Relaxed structures: R-3m PdCoO2(01-12) on Pm-3m KZnF3(110)

4 cells of PdCoO2(01-12) on 3 of KZnF3(110), with [2-1-10] along [1-10]; the film is strained by +1.3% and −1.3% in the plane and +0.2% along its normal. The learned potential PET-MAD placed the film on the substrate, for up to three pairs of terminations. DFT then relaxed up to 6 Å on each side of the interface, with the rest of the substrate held and the rest of the film rigid, and the same atoms of each slab alone.

The interface (20 Co, 63 F, 21 K, 40 O, 20 Pd and 21 Zn atoms), relaxed in r2SCAN+rVV10:
185
Lattice="0 5.7055 0 -12.1032 0 0 0 0 44.8" pbc="T T F"
F -10.085 4.292 6.778
F -6.051 4.292 6.778
F -2.017 4.292 6.778
F -8.071 2.564 7.937
F -4.037 2.564 7.937
F -0.003 2.564 7.937
K -8.07 5.515 7.855
K -4.035 5.515 7.855
K -0.001 5.515 7.855
Zn -10.088 2.871 7.995
Zn -6.054 2.871 7.995
Zn -2.019 2.871 7.995
F -10.086 1.279 9.189
F -6.052 1.279 9.189
F -2.017 1.279 9.189
F -10.089 4.135 9.537
F -6.055 4.135 9.537
F -2.02 4.135 9.537
F -8.068 0.022 10.784
F -4.034 0.022 10.784
F 0 0.022 10.784
K -8.069 2.811 10.81
K -4.035 2.811 10.81
K 0 2.811 10.81
Zn -10.086 5.703 10.78
Zn -6.052 5.703 10.78
Zn -2.018 5.703 10.78
F -10.086 1.426 12.215
F -6.052 1.426 12.215
F -2.017 1.426 12.215
F -10.086 4.279 12.215
F -6.052 4.279 12.215
F -2.017 4.279 12.215
K -8.069 0 13.642
K -4.034 0 13.642
K 0 0 13.642
Zn -10.086 2.853 13.642
F -8.069 2.853 13.642
Zn -6.052 2.853 13.642
F -4.034 2.853 13.642
Zn -2.017 2.853 13.642
F 0 2.853 13.642
F -10.086 1.426 15.068
F -6.052 1.426 15.068
F -2.017 1.426 15.068
F -10.086 4.279 15.068
F -6.052 4.279 15.068
F -2.017 4.279 15.068
Zn -10.086 0 16.494
F -8.069 0 16.494
Zn -6.052 0 16.494
F -4.034 0 16.494
Zn -2.017 0 16.494
F 0 0 16.494
K -8.069 2.853 16.494
K -4.034 2.853 16.494
K 0 2.853 16.494
F -10.086 1.426 17.921
F -6.052 1.426 17.921
F -2.017 1.426 17.921
F -10.086 4.279 17.921
F -6.052 4.279 17.921
F -2.017 4.279 17.921
K -8.069 0 19.347
K -4.034 0 19.347
K 0 0 19.347
Zn -10.086 2.853 19.347
F -8.069 2.853 19.347
Zn -6.052 2.853 19.347
F -4.034 2.853 19.347
Zn -2.017 2.853 19.347
F 0 2.853 19.347
F -10.086 1.426 20.773
F -6.052 1.426 20.773
F -2.017 1.426 20.773
F -10.086 4.279 20.773
F -6.052 4.279 20.773
F -2.017 4.279 20.773
F -12.072 0.033 22.124
K -4.027 2.837 22.133
F -8.079 0.006 22.196
Zn -6.066 0.005 22.2
F -4.066 0.02 22.16
K -12.062 2.83 22.192
K -8.114 2.84 22.237
Zn -10.072 5.699 22.245
Zn -2.032 5.696 22.154
F -2.001 4.15 23.412
F -6.07 4.217 23.535
F -2.079 1.327 23.645
F -10.083 4.216 23.663
F -6.137 1.297 23.812
F -9.981 1.362 23.816
K -0.123 5.667 24.71
F -4.022 2.656 24.793
F -0.051 2.435 24.897
K -3.927 5.584 24.923
Zn -2.015 2.843 24.996
Zn -6.006 2.885 25.004
F -8.024 2.877 25.073
K -8.119 5.621 25.057
Zn -10.117 2.848 25.282
F -1.85 4.402 26.047
F -11.159 4.247 26.243
F -5.647 4.246 26.34
O -9.654 2.697 27.399
O -9.61 5.651 27.545
O -3.627 2.729 27.56
O -3.631 5.675 27.575
Co -10.701 4.192 28.024
Co -10.697 1.315 28.091
Co -4.659 1.352 28.148
Pd -7.762 2.728 28.069
Pd -1.738 2.731 28.125
Co -4.708 4.196 28.069
Pd -1.745 5.652 28.148
Pd -7.763 5.63 28.193
O -11.871 2.754 28.561
O -5.843 2.77 28.622
O -11.866 5.607 28.585
O -5.829 5.624 28.637
O -10.272 1.337 29.89
O -4.225 1.339 29.933
O -10.266 4.173 29.858
O -4.213 4.189 29.879
Pd -8.37 1.345 30.443
Pd -2.307 1.332 30.433
Co -11.39 2.76 30.399
Co -5.342 2.77 30.431
Pd -8.369 4.172 30.434
Pd -2.311 4.184 30.439
Co -11.383 5.603 30.409
Co -5.337 5.61 30.435
O -6.461 1.338 30.974
O -0.402 1.328 30.957
O -6.459 4.187 30.967
O -0.399 4.184 30.957
O -10.89 2.759 32.237
O -10.89 5.609 32.242
O -4.837 2.76 32.252
O -4.837 5.61 32.256
Co -12.007 1.333 32.783
Co -5.955 1.333 32.783
Pd -8.981 2.756 32.782
Pd -2.93 2.756 32.782
Co -12.007 4.185 32.783
Co -5.955 4.185 32.783
Pd -8.981 5.609 32.782
Pd -2.93 5.609 32.782
O -7.071 2.758 33.32
O -1.019 2.758 33.32
O -7.071 5.611 33.32
O -1.019 5.611 33.32
O -11.505 1.332 34.6
O -5.453 1.332 34.6
O -11.505 4.184 34.6
O -5.453 4.184 34.6
Pd -9.595 1.332 35.118
Pd -3.543 1.332 35.118
Co -6.566 2.757 35.149
Co -0.514 2.757 35.149
Pd -9.595 4.184 35.118
Pd -3.543 4.184 35.118
Co -6.566 5.61 35.149
Co -0.514 5.61 35.149
O -7.681 1.331 35.664
O -1.629 1.331 35.664
O -7.681 4.184 35.664
O -1.629 4.184 35.664
O -6.094 2.756 36.998
O -0.043 2.756 36.998
O -6.094 5.609 36.998
O -0.043 5.609 36.998
Pd -10.18 2.757 37.426
Pd -4.128 2.757 37.426
Pd -10.18 5.61 37.426
Pd -4.128 5.61 37.426
Co -7.291 1.329 37.463
Co -1.239 1.329 37.463
Co -7.291 4.182 37.463
Co -1.239 4.182 37.463
O -8.312 2.755 38.017
O -2.26 2.755 38.017
O -8.312 5.608 38.017
O -2.26 5.608 38.017

The strained slab of R-3m PdCoO2(01-12) alone (20 Co, 40 O and 20 Pd atoms), relaxed in r2SCAN+rVV10:
80
Lattice="0 5.7055 0 -12.1032 0 0 0 0 24" pbc="T T F"
O -9.64 2.75 6.776
O -3.588 2.75 6.776
O -9.639 5.603 6.776
O -3.588 5.603 6.776
Co -10.67 1.323 7.322
Co -4.618 1.323 7.322
Co -10.67 4.176 7.322
Co -4.618 4.176 7.322
Pd -7.767 2.75 7.356
Pd -1.716 2.75 7.356
Pd -7.767 5.602 7.356
Pd -1.716 5.602 7.356
O -11.861 2.75 7.805
O -5.809 2.75 7.805
O -11.861 5.603 7.805
O -5.809 5.603 7.805
O -10.269 1.323 9.123
O -4.218 1.323 9.123
O -10.269 4.176 9.123
O -4.218 4.176 9.123
Co -11.39 2.749 9.636
Co -5.338 2.749 9.636
Co -11.389 5.602 9.636
Co -5.338 5.602 9.636
Pd -8.363 1.323 9.658
Pd -2.311 1.323 9.658
Pd -8.363 4.176 9.658
Pd -2.311 4.176 9.658
O -6.456 1.323 10.181
O -0.404 1.323 10.181
O -6.456 4.176 10.181
O -0.404 4.176 10.181
O -10.89 2.749 11.465
O -4.838 2.749 11.465
O -10.89 5.601 11.465
O -4.838 5.601 11.465
Co -12.005 1.323 12.002
Co -5.954 1.323 12.002
Pd -8.98 2.746 12.001
Pd -2.928 2.746 12.001
Co -12.005 4.176 12.002
Co -5.954 4.176 12.002
Pd -8.98 5.599 12.001
Pd -2.928 5.599 12.001
O -7.069 2.749 12.539
O -1.018 2.749 12.539
O -7.069 5.601 12.539
O -1.018 5.601 12.539
O -11.503 1.322 13.819
O -5.452 1.322 13.819
O -11.503 4.175 13.819
O -5.452 4.175 13.819
Pd -9.593 1.322 14.337
Pd -3.542 1.322 14.337
Pd -9.593 4.175 14.337
Pd -3.542 4.175 14.337
Co -6.564 2.748 14.368
Co -0.513 2.748 14.368
Co -6.564 5.601 14.368
Co -0.513 5.601 14.368
O -7.679 1.322 14.883
O -1.628 1.322 14.883
O -7.679 4.175 14.883
O -1.628 4.175 14.883
O -6.093 2.747 16.217
O -0.042 2.747 16.217
O -6.093 5.599 16.217
O -0.042 5.599 16.217
Pd -10.178 2.748 16.645
Pd -4.127 2.748 16.645
Pd -10.178 5.601 16.645
Pd -4.127 5.601 16.645
Co -7.29 1.32 16.682
Co -1.238 1.32 16.682
Co -7.29 4.173 16.682
Co -1.238 4.173 16.682
O -8.31 2.746 17.236
O -2.259 2.746 17.236
O -8.31 5.599 17.236
O -2.259 5.599 17.236
